Relaxed surfaces of SnHfS2 (P63/mmc)

Miller indices refer to the conventional cell with roughly a = 3.5 Å, c = 17.4 Å. A slab's termination, or an adsorbate's site, needn't be the most stable one. Unless it was free, the lattice is the bulk crystal's, which may come from another functional.

A (0001) slab (2 Hf, 4 S and 2 Sn atoms, net moment 1.1 μB), relaxed in r2SCAN+rVV10 with the first 3 atoms held:
8
Lattice="3.4747 0 0 -1.7373 3.0091 0 0 0 29.6799" pbc="T T F"
Sn 0 0 13.442
S 0 0 16.238
Hf 0 2.006 17.811
S 0 0 7.535
Hf 1.737 1.003 9.055
S 0 0 10.667
S 0 0 19.405
Sn 0 0 21.975
